Relaxed structures from a DFT study of these cases:
- an O vacancy with 2 N in place of 2 O beside it near the interface of amorphous HfO2 on amorphous In3GaZn2O8
- an O vacancy near the interface of amorphous HfO2 on amorphous In3GaZn2O8

They can include metastable forms and reference structures, such as a clean host or a free molecule. Learned potentials proposed many of the starting structures, and made any amorphous part.

A periodic cell (Ga10Hf40In30N2O157Zn20, charge -1, net moment 1 μB), relaxed in HSE06:
259
Lattice="11 0 0 0 11 0 0 0 26.6804" pbc="T T T"
In 1.651 9.256 0.233
O 4.297 5.761 0.312
O 4.963 0.066 0.546
O 3.417 8.294 0.681
Ga 0.787 4.082 0.76
In 9.592 1.818 0.932
O 10.475 5.403 0.913
Zn 5.023 1.919 1.125
O 0.37 7.79 1.093
O 6.996 5.323 1.433
Zn 6.871 7.413 1.443
O 7.402 9.688 1.447
O 8.823 7.367 1.542
In 9.563 9.411 1.768
O 0.556 2.588 1.906
In 4.798 9.524 1.934
O 0.647 10.225 1.872
In 1.858 0.951 1.95
O 1.898 5.067 1.979
In 3.62 6.53 2.084
Zn 7.172 0.421 2.297
In 8.868 5.285 2.349
Ga 0.694 6.472 2.389
O 9.194 0.426 2.472
O 3.516 2.168 2.45
O 6.418 2.305 2.512
Zn 5.92 4.154 2.473
O 9.145 3.224 2.763
O 5.325 7.641 2.753
O 3.061 10.416 2.914
O 2.081 7.382 3.235
Zn 2.993 3.837 3.298
O 4.57 5.057 3.443
O 5.721 10.711 3.532
O 10.454 6.005 3.649
In 1.47 9.262 3.677
Zn 4.161 0.841 3.856
O 10.202 9.112 3.865
Zn 7.744 2.468 3.977
In 10.982 3.346 4.008
O 7.859 5.639 4.237
O 0.632 1.268 4.299
In 9.892 0.128 4.517
In 5.708 6.604 4.67
In 9.185 7.404 4.673
O 1.821 4.002 4.784
O 7.228 8.122 4.837
O 7.958 0.697 4.928
In 6.579 9.956 5.315
O 3.419 1.31 5.516
O 9.759 3.656 5.625
O 7.021 3.119 5.691
O 3.772 6.912 5.671
O 1.781 9.319 5.722
Ga 8.05 4.671 5.857
In 1.481 1.06 6.264
In 2.594 5.238 6.282
O 4.689 9.705 6.303
O 6.298 5.553 6.355
O 10.58 0.019 6.523
Ga 3.283 8.48 6.503
O 9.864 7.908 6.551
Ga 4.212 0.397 6.925
In 7.596 1.441 6.944
Zn 5.481 3.607 6.952
Zn 0.269 9.163 6.988
O 7.405 10.373 7.189
O 5.537 1.564 7.374
O 8.812 5.291 7.44
O 0.973 5.482 7.488
O 3.851 4.339 7.597
In 10.542 3.943 7.664
O 2.687 0.219 7.899
O 0.811 2.211 7.922
Ga 9.14 7.013 7.948
O 9.049 2.311 8.066
Zn 6.264 6.082 8.174
O 2.727 8.113 8.218
In 10.262 0.586 8.584
O 7.53 7.546 8.724
O 6.327 4.106 8.827
O 0.422 9.78 8.861
Zn 1.455 6.691 8.991
In 7.025 9.634 9.067
O 10.4 7.013 9.298
Zn 5.406 1.289 9.393
Zn 2.077 1.919 9.388
In 2.562 9.752 9.554
O 5.027 10.357 9.552
O 7.267 1.311 9.728
In 4.335 4.421 9.719
O 9.006 10.062 9.742
O 3.931 2.362 9.796
In 7.998 3.382 9.774
O 9.995 4.234 9.806
O 5.256 6.481 9.821
O 2.61 5.702 10.268
Ga 10.476 8.812 10.273
O 10.36 1.233 10.542
O 1.284 8.114 10.73
O 2.292 0.422 10.762
Ga 9.8 5.906 10.802
In 6.988 7.072 10.97
In 8.461 0.606 11.25
O 1.605 2.95 11.19
O 7.994 5.288 11.188
In 3.785 7.148 11.191
O 6.685 9.101 11.157
O 9.161 7.67 11.331
O 3.586 9.131 11.539
Ga 5.171 10.108 11.52
In 10.578 3.061 11.621
Zn 0.725 0.407 11.832
O 8.456 2.74 11.844
In 3.624 1.947 11.916
N 4.21 4.052 11.947
In 2.149 4.727 12.144
O 10.764 9.718 12.128
O 5.463 0.843 12.221
O 10.894 5.233 12.174
O 5.465 6.787 12.542
In 1.304 8.354 12.812
Zn 7.867 4.258 12.925
O 8.043 10.719 13.021
In 9.097 8.813 13.084
O 10.848 1.529 13.178
Ga 5.124 5.026 13.205
O 2.589 6.644 13.18
O 2.676 1.027 13.595
O 5.216 9.845 13.698
O 10.682 7.485 13.86
O 1.245 3.947 13.96
Zn 5.854 8.015 14.037
Hf 6.392 0.379 14.202
O 7.731 7.814 14.164
Hf 10.957 5.574 14.339
Zn 3.394 10.356 14.349
O 9.106 4.643 14.376
Zn 9.818 0.773 14.714
Hf 1.234 2.042 14.677
O 2.226 8.79 14.697
N 4.482 5.268 14.944
O 5.281 1.989 15.065
Hf 3.214 6.905 15.259
O 0.553 0.019 15.433
O 8.131 0.348 15.395
O 10.453 2.497 15.642
Zn 8.304 6.724 15.566
O 4.872 8.039 15.73
Hf 5.742 3.928 15.839
O 1.5 5.947 15.792
O 2.515 2.389 16.24
O 10.016 5.929 16.236
O 5.878 10.786 16.206
O 7.522 2.754 16.326
Hf 9.215 3.878 16.416
O 7.066 5.366 16.392
O 3.188 10.699 16.356
Hf 1.398 9.726 16.65
Hf 4.383 1.224 16.818
O 7.651 7.908 17.098
Hf 7.842 0.903 17.293
O 2.526 7.799 17.329
O 10.834 8.261 17.333
Hf 5.848 8.946 17.274
O 4.692 3.444 17.402
O 0.168 4.115 17.594
Hf 0.641 6.37 17.611
O 9.561 10.667 17.661
Hf 2.023 3.29 17.929
O 8.677 4.629 18.234
O 5.983 1.297 18.298
O 9.257 2.041 18.284
Hf 9.097 8.802 18.326
Hf 7.114 5.999 18.357
O 5.326 7.302 18.403
O 7.289 10.054 18.505
O 1.403 10.603 18.498
O 3.411 1.856 18.672
O 2.21 5.182 18.702
O 4.631 9.774 18.755
O 0.908 2.084 19.073
Hf 3.515 8.046 19.186
Hf 10.533 0.511 19.268
Hf 10.092 3.647 19.427
O 6.109 4.728 19.404
Hf 5.242 2.966 19.465
O 10.7 5.86 19.514
O 8.367 7.17 19.494
O 1.484 7.714 19.783
O 10.151 9.411 19.93
Hf 2.632 0.555 20.074
Hf 6.239 10.962 20.155
O 6.819 2.252 20.532
Hf 1.539 5.772 20.625
O 3.685 6.605 20.607
O 9.934 1.923 20.722
O 4.576 1.052 20.755
O 8.755 4.448 20.752
O 2.981 9.59 20.764
O 0.77 0.11 20.997
O 0.56 3.975 20.998
O 4.317 3.705 21.139
Hf 9.307 6.329 21.149
O 7.976 10.849 21.055
Hf 0.733 9.036 21.238
O 2.35 1.912 21.639
O 5.833 9.585 21.662
O 0.112 6.962 21.901
Hf 7.465 3.463 21.967
Hf 0.407 2.128 22.058
O 8.031 7.607 22.078
Hf 4.403 5.531 22.201
O 6.418 5.188 22.391
O 2.285 5.662 22.508
Hf 7.98 9.565 22.534
Hf 4.03 9.214 22.639
Hf 4.122 2.191 22.67
O 10.099 9.386 22.738
O 1.996 8.577 22.846
O 8.869 5.386 23.063
O 4.038 0.131 23.177
O 6.156 2.341 23.23
O 4.808 7.358 23.242
O 8.802 2.657 23.29
O 4.038 4.092 23.62
O 0.58 0.668 23.693
O 0.373 3.237 23.791
Hf 7.262 6.597 23.79
Hf 1.35 6.887 23.806
O 8.503 10.912 24.172
O 7.211 8.62 24.282
O 3.176 1.931 24.609
Hf 9.673 4.236 24.553
Hf 10.412 10.236 24.586
Hf 7.484 1.716 24.682
O 3.816 9.228 24.82
O 6.07 0.212 24.945
O 10.938 5.913 24.905
O 5.765 5.832 25.012
O 2.805 6.317 25.027
O 0.54 8.521 25.203
Hf 4.066 0.174 25.286
Hf 1.099 1.902 25.259
O 8.008 3.513 25.511
O 8.421 6.217 25.461
Hf 3.794 4.318 25.587
Hf 4.486 7.391 25.579
Hf 7.254 9.884 26.041
O 10.758 0.569 26.127
O 10.555 3.128 26.202
O 9.253 9.152 26.17
O 2.099 3.53 26.279
Zn 6.717 4.691 26.316
Hf 10.008 7.123 26.334
O 5.235 3.188 26.384
O 2.304 0.311 26.488
O 7.913 0.956 26.606
O 5.988 8.328 26.602

A periodic cell (Ga10Hf40In30N2O157Zn20, charge -2), relaxed in HSE06:
259
Lattice="11 0 0 0 11 0 0 0 26.6804" pbc="T T T"
In 1.652 9.256 0.23
O 4.299 5.76 0.308
O 4.96 0.068 0.546
O 3.417 8.293 0.678
Ga 0.788 4.082 0.759
In 9.589 1.819 0.933
O 10.476 5.405 0.914
Zn 5.03 1.919 1.131
O 0.369 7.791 1.092
O 6.998 5.321 1.434
Zn 6.87 7.41 1.44
O 7.399 9.693 1.448
O 8.822 7.368 1.537
In 9.561 9.411 1.769
O 0.561 2.588 1.907
In 4.801 9.525 1.932
O 0.648 10.225 1.869
In 1.86 0.951 1.954
O 1.901 5.069 1.974
In 3.622 6.53 2.079
Zn 7.177 0.419 2.319
In 8.871 5.287 2.353
Ga 0.695 6.473 2.388
O 9.197 0.426 2.475
O 3.521 2.165 2.456
O 6.426 2.306 2.517
Zn 5.929 4.154 2.486
O 5.325 7.641 2.749
O 9.148 3.224 2.758
O 3.063 10.415 2.912
O 2.083 7.385 3.228
Zn 2.997 3.838 3.298
O 4.571 5.06 3.44
O 5.72 10.709 3.537
O 10.454 6.015 3.647
In 1.466 9.263 3.675
Zn 4.157 0.834 3.87
O 10.199 9.113 3.861
Zn 7.755 2.474 3.989
In 10.988 3.335 4.014
O 7.859 5.64 4.234
O 0.64 1.259 4.298
In 9.893 0.127 4.527
In 5.705 6.613 4.676
In 9.184 7.406 4.679
O 1.823 4.011 4.776
O 7.229 8.131 4.824
O 7.96 0.702 4.931
In 6.582 9.962 5.328
O 3.422 1.3 5.53
O 9.755 3.65 5.616
O 7.017 3.122 5.695
O 3.766 6.921 5.663
O 1.775 9.326 5.714
Ga 8.046 4.674 5.861
In 1.487 1.038 6.277
In 2.592 5.242 6.287
O 4.691 9.701 6.303
O 6.301 5.565 6.354
O 10.58 0.016 6.525
Ga 3.276 8.487 6.504
O 9.866 7.911 6.55
Ga 4.216 0.388 6.95
In 7.595 1.45 6.965
Zn 5.479 3.606 6.97
Zn 0.274 9.16 7.002
O 7.41 10.379 7.194
O 5.536 1.565 7.376
O 8.82 5.292 7.432
O 0.964 5.485 7.476
O 3.851 4.352 7.598
In 10.544 3.938 7.673
O 2.683 0.184 7.9
O 0.822 2.206 7.921
Ga 9.143 7.012 7.951
O 9.061 2.318 8.061
Zn 6.256 6.083 8.182
O 2.692 8.116 8.202
In 10.26 0.596 8.594
O 7.531 7.549 8.706
O 6.323 4.11 8.821
O 0.407 9.787 8.864
Zn 1.446 6.687 8.998
In 7.032 9.621 9.074
O 10.402 7.02 9.296
Zn 5.415 1.304 9.411
Zn 2.056 1.928 9.422
O 5.054 10.368 9.538
In 2.543 9.733 9.576
O 7.275 1.363 9.728
In 4.324 4.426 9.736
O 8.998 10.084 9.749
O 3.923 2.361 9.783
In 8.001 3.429 9.805
O 10.022 4.234 9.801
O 5.251 6.485 9.819
O 2.595 5.718 10.267
Ga 10.465 8.824 10.286
O 10.369 1.251 10.547
O 1.264 8.143 10.742
O 2.295 0.418 10.766
Ga 9.803 5.911 10.803
In 6.983 7.051 10.985
O 8.018 5.29 11.143
O 1.589 2.945 11.204
In 3.798 7.111 11.244
O 6.684 9.084 11.158
In 8.464 0.648 11.253
O 9.164 7.684 11.331
O 3.599 9.115 11.51
Ga 5.173 10.1 11.506
In 10.569 3.085 11.655
Zn 0.728 0.424 11.836
In 3.637 1.972 11.923
O 8.473 2.761 11.865
N 4.189 4.079 11.948
O 10.752 9.741 12.141
O 5.459 0.834 12.208
In 2.167 4.723 12.163
O 10.919 5.259 12.168
O 5.471 6.768 12.545
In 1.281 8.368 12.829
Zn 7.701 4.181 13.029
O 8.026 10.732 13.003
In 9.081 8.828 13.079
O 10.843 1.525 13.193
Ga 5.324 4.912 13.182
O 2.562 6.662 13.183
O 2.677 1.029 13.594
O 5.212 9.839 13.701
O 10.657 7.5 13.87
O 1.228 3.938 13.966
Zn 5.843 7.995 14.026
Hf 6.391 0.371 14.194
O 7.725 7.848 14.185
Hf 10.954 5.579 14.326
Zn 3.394 10.357 14.35
O 9.167 4.598 14.371
Zn 9.825 0.755 14.724
Hf 1.236 2.036 14.678
O 2.221 8.802 14.705
N 4.451 5.24 14.902
O 5.274 1.964 15.053
Hf 3.234 6.849 15.224
O 0.562 0.006 15.436
O 8.136 0.314 15.389
Zn 8.307 6.722 15.552
O 10.463 2.457 15.678
O 4.87 8.022 15.726
Hf 5.75 3.946 15.76
O 1.498 5.944 15.791
O 2.519 2.392 16.241
O 10.012 5.937 16.241
O 5.89 10.783 16.216
O 7.543 2.733 16.321
Hf 9.226 3.867 16.389
O 7.066 5.366 16.375
O 3.199 10.707 16.365
Hf 1.421 9.714 16.637
Hf 4.402 1.239 16.808
O 7.65 7.9 17.098
Hf 7.844 0.894 17.281
O 2.52 7.796 17.349
O 10.836 8.26 17.337
Hf 5.847 8.935 17.261
O 4.743 3.416 17.378
O 0.162 4.112 17.595
Hf 0.638 6.371 17.595
O 9.561 10.658 17.659
Hf 2.016 3.285 17.923
O 8.671 4.612 18.224
O 5.99 1.282 18.308
O 9.253 2.018 18.308
Hf 7.114 5.985 18.34
Hf 9.095 8.794 18.321
O 5.324 7.293 18.399
O 7.29 10.039 18.508
O 1.407 10.597 18.504
O 3.412 1.872 18.678
O 2.208 5.173 18.705
O 4.638 9.763 18.763
O 0.905 2.079 19.075
Hf 3.518 8.039 19.177
Hf 10.532 0.503 19.265
Hf 5.249 2.967 19.442
Hf 10.082 3.637 19.418
O 6.109 4.733 19.413
O 10.698 5.859 19.514
O 8.364 7.158 19.488
O 1.486 7.713 19.801
O 10.146 9.403 19.935
Hf 2.63 0.554 20.062
Hf 6.234 10.952 20.141
O 6.817 2.253 20.53
Hf 1.536 5.767 20.617
O 3.685 6.596 20.604
O 9.933 1.916 20.729
O 4.576 1.042 20.753
O 8.756 4.444 20.753
O 2.98 9.591 20.77
O 0.771 0.108 20.999
O 0.555 3.971 20.999
O 4.325 3.699 21.135
Hf 9.307 6.326 21.138
O 7.968 10.846 21.056
Hf 0.735 9.035 21.235
O 2.351 1.911 21.634
O 5.832 9.576 21.666
O 0.107 6.959 21.907
Hf 7.459 3.46 21.958
Hf 0.409 2.128 22.051
O 8.031 7.605 22.076
Hf 4.403 5.524 22.189
O 6.418 5.188 22.392
O 2.285 5.657 22.504
Hf 7.975 9.563 22.531
Hf 4.029 9.214 22.633
Hf 4.122 2.186 22.658
O 10.094 9.385 22.743
O 1.993 8.575 22.851
O 8.871 5.387 23.064
O 4.038 0.13 23.177
O 6.154 2.339 23.232
O 4.802 7.354 23.243
O 8.796 2.659 23.291
O 4.038 4.089 23.615
O 0.581 0.665 23.695
O 0.369 3.234 23.792
Hf 7.264 6.595 23.785
Hf 1.348 6.882 23.797
O 8.5 10.912 24.172
O 7.208 8.619 24.284
Hf 9.671 4.236 24.549
O 3.173 1.93 24.606
Hf 10.409 10.235 24.583
Hf 7.482 1.718 24.68
O 3.815 9.229 24.82
O 6.069 0.212 24.945
O 10.938 5.911 24.906
O 5.768 5.831 25.012
O 2.804 6.314 25.025
O 0.535 8.52 25.204
Hf 4.065 0.176 25.283
Hf 1.097 1.901 25.257
O 8.007 3.513 25.513
O 8.421 6.218 25.461
Hf 3.794 4.316 25.581
Hf 4.486 7.389 25.571
Hf 7.253 9.886 26.041
O 10.755 0.571 26.127
O 10.555 3.13 26.204
O 9.251 9.153 26.171
O 2.098 3.531 26.276
Zn 6.714 4.689 26.317
Hf 10.009 7.124 26.331
O 5.232 3.185 26.383
O 2.303 0.312 26.487
O 7.913 0.957 26.604
O 5.985 8.329 26.603

A periodic cell (Ga10Hf40In30N2O157Zn20, charge +4), relaxed in HSE06:
259
Lattice="11 0 0 0 11 0 0 0 26.6804" pbc="T T T"
O 4.316 5.786 0.333
In 1.702 9.275 0.289
O 5.033 0.052 0.563
O 3.456 8.298 0.744
Ga 0.81 4.103 0.776
O 10.5 5.425 0.925
In 9.62 1.845 0.964
Zn 5 1.929 1.083
O 0.395 7.808 1.147
O 6.983 5.343 1.432
Zn 6.893 7.442 1.435
O 7.42 9.652 1.463
O 8.851 7.37 1.601
In 9.598 9.42 1.801
O 0.556 2.633 1.936
O 0.685 10.228 1.941
In 1.85 0.972 1.98
O 1.913 5.059 2.035
In 4.813 9.53 1.975
In 3.643 6.529 2.117
Zn 7.176 0.445 2.156
In 8.86 5.289 2.314
O 3.507 2.198 2.407
Zn 5.895 4.149 2.431
Ga 0.716 6.477 2.417
O 9.203 0.428 2.482
O 6.355 2.288 2.525
O 9.116 3.235 2.77
O 5.359 7.642 2.787
O 3.101 10.444 2.964
Zn 2.982 3.827 3.314
O 2.109 7.349 3.306
O 4.571 5.043 3.477
O 5.782 10.718 3.527
O 10.496 5.914 3.673
In 1.544 9.25 3.71
Zn 4.274 0.924 3.75
Zn 7.724 2.391 3.914
O 10.258 9.111 3.914
In 10.946 3.461 3.959
O 7.888 5.66 4.223
O 0.621 1.357 4.259
In 9.948 0.149 4.492
In 5.77 6.571 4.637
In 9.228 7.394 4.649
O 8.017 0.67 4.943
O 1.838 3.858 4.891
O 7.268 8.073 4.967
In 6.629 9.941 5.268
O 3.513 1.447 5.404
O 7.051 3.082 5.632
O 9.783 3.719 5.657
Ga 8.071 4.647 5.794
O 3.857 6.854 5.776
O 1.869 9.185 5.78
In 1.54 1.442 6.127
In 2.638 5.21 6.243
O 6.278 5.439 6.309
O 4.719 9.73 6.334
O 10.721 0.102 6.517
O 9.927 7.942 6.54
Ga 3.389 8.446 6.508
Ga 4.234 0.465 6.764
Zn 5.467 3.583 6.793
In 7.607 1.444 6.889
Zn 0.299 9.243 6.893
O 7.387 10.386 7.177
O 5.545 1.575 7.389
O 8.757 5.384 7.429
O 1.038 5.504 7.496
In 10.501 4.019 7.646
O 3.814 4.212 7.61
O 2.7 0.469 7.768
O 0.811 2.357 7.884
Ga 9.157 7.104 7.915
O 9.034 2.293 8.07
Zn 6.589 5.975 8.087
O 2.939 8.125 8.388
In 10.338 0.631 8.503
O 6.458 4.002 8.744
Zn 1.357 6.795 8.825
O 7.567 7.59 8.772
O 0.543 9.652 8.874
In 6.989 9.744 9.043
Zn 2.125 2.128 9.275
O 10.437 7.08 9.321
In 2.627 10.094 9.327
Zn 5.39 1.24 9.351
In 4.573 4.321 9.565
O 5.34 6.306 9.646
O 9.02 10.084 9.631
O 4.827 10.341 9.6
O 7.23 1.126 9.778
In 8.048 3.248 9.759
O 9.986 4.248 9.772
O 4.005 2.388 9.903
Ga 10.288 8.846 10.123
In 3.931 7.545 10.261
O 10.375 1.183 10.471
O 2.221 0.576 10.675
O 2.049 6.676 10.739
Ga 9.722 5.864 10.781
O 1.64 3.099 11.045
In 7.047 7.153 10.982
O 6.591 9.2 11.063
O 7.93 5.284 11.186
In 8.496 0.533 11.284
O 9.126 7.665 11.301
O 3.326 9.12 11.398
In 10.602 2.985 11.598
Ga 5.054 10.138 11.61
O 4.02 4.395 11.681
O 0.15 9.357 11.741
Zn 0.681 0.254 11.754
O 8.474 2.684 11.786
In 3.451 1.908 11.88
In 1.934 4.884 11.967
O 10.814 5.178 12.133
O 5.34 0.924 12.291
O 5.388 7.086 12.312
In 1.678 8.095 12.487
Zn 7.912 4.207 12.894
Ga 4.512 5.647 12.923
O 10.821 1.41 13.045
In 9.395 8.673 13.115
O 8.495 10.58 13.079
O 2.826 6.323 13.421
O 2.597 1.071 13.565
O 5.088 9.83 13.564
O 10.986 7.39 13.668
O 1.193 3.853 13.854
O 7.798 7.777 14.041
Zn 5.922 8.116 13.966
N 6.357 4.092 14.151
O 9.163 4.618 14.337
N 5.298 4.681 14.348
Hf 0.011 5.5 14.334
Hf 6.136 0.45 14.368
O 2.262 8.78 14.363
Zn 3.239 10.427 14.357
Zn 9.581 0.609 14.563
Hf 1.027 1.946 14.672
O 5.144 1.919 15.307
O 0.295 10.89 15.32
O 7.848 0.445 15.44
Hf 2.922 7.294 15.44
O 10.241 2.388 15.533
Zn 8.293 6.765 15.539
O 4.88 7.715 15.635
O 1.546 5.845 15.804
O 5.484 10.551 16.048
O 10.034 5.991 16.135
O 2.185 2.117 16.297
Hf 5.817 3.832 16.302
O 7.02 5.482 16.319
O 2.866 10.585 16.307
Hf 9.232 3.908 16.364
O 7.521 2.793 16.508
Hf 4.084 1.069 16.904
Hf 1.029 9.849 16.856
O 7.597 7.898 17.106
O 2.172 7.986 17.159
Hf 5.754 8.858 17.207
O 4.109 3.386 17.293
Hf 7.812 0.965 17.401
O 10.632 8.271 17.438
O 0.104 4.105 17.502
Hf 0.558 6.375 17.602
O 9.507 10.713 17.718
Hf 2.013 3.31 17.895
O 8.716 4.768 18.142
O 5.862 1.298 18.23
O 9.217 2.102 18.339
Hf 7.144 6.03 18.29
Hf 8.961 8.85 18.445
O 7.15 10.062 18.446
O 5.981 4.452 18.482
O 5.258 7.366 18.46
O 4.468 9.887 18.514
O 1.18 10.757 18.604
O 3.284 1.78 18.727
O 2.087 5.224 18.688
O 0.846 2.233 19.218
Hf 10.411 0.642 19.37
Hf 10.058 3.747 19.44
Hf 5.126 2.928 19.474
O 10.674 5.943 19.486
O 8.294 7.22 19.543
Hf 3.655 8.209 19.568
O 1.57 7.81 19.835
Hf 5.838 10.709 20.034
O 9.962 9.539 20.074
Hf 2.417 0.745 20.233
O 6.76 2.539 20.486
O 8.593 4.582 20.618
Hf 1.521 5.841 20.634
O 3.665 6.529 20.651
O 4.504 1.071 20.756
O 9.756 2.062 20.786
O 2.692 9.809 20.841
O 5.022 9.059 20.947
O 0.562 0.264 21.111
O 4.311 3.774 21.115
O 0.383 4.112 21.091
Hf 9.293 6.36 21.167
Hf 0.674 9.122 21.264
O 7.313 10.625 21.313
O 2.271 2.034 21.793
O 0.099 7.041 21.88
Hf 7.523 3.517 22.004
O 8.063 7.635 22.127
Hf 0.259 2.249 22.163
Hf 4.376 5.554 22.301
O 6.402 5.242 22.352
O 2.243 5.689 22.531
Hf 4.152 2.206 22.704
Hf 3.856 9.211 22.703
Hf 8.2 9.559 22.672
O 10.206 9.428 22.843
O 1.935 8.617 22.883
O 8.836 5.331 23.042
O 4.176 0.111 23.165
O 6.206 2.401 23.249
O 8.913 2.642 23.32
O 4.761 7.429 23.286
O 4.02 4.076 23.642
O 0.564 0.74 23.767
Hf 7.266 6.604 23.807
Hf 1.331 6.891 23.843
O 0.429 3.325 23.877
O 7.264 8.668 24.259
O 8.591 10.94 24.267
O 3.214 1.895 24.618
Hf 9.693 4.258 24.602
Hf 7.517 1.735 24.703
Hf 10.493 10.287 24.727
O 10.921 5.951 24.922
O 3.738 9.252 24.884
O 6.118 0.23 24.961
O 5.739 5.837 24.983
O 2.801 6.323 25.043
Hf 4.114 0.175 25.317
Hf 1.153 1.936 25.306
O 0.575 8.538 25.276
O 8.012 3.534 25.516
O 8.431 6.249 25.463
Hf 3.813 4.35 25.616
Hf 4.473 7.415 25.611
Hf 7.281 9.901 26.067
O 10.833 0.594 26.241
O 10.567 3.147 26.231
O 9.282 9.17 26.225
O 2.139 3.548 26.32
Zn 6.721 4.72 26.308
O 5.256 3.215 26.388
Hf 10.03 7.151 26.373
O 2.36 0.331 26.541
O 6.031 8.318 26.553
O 7.917 0.981 26.67
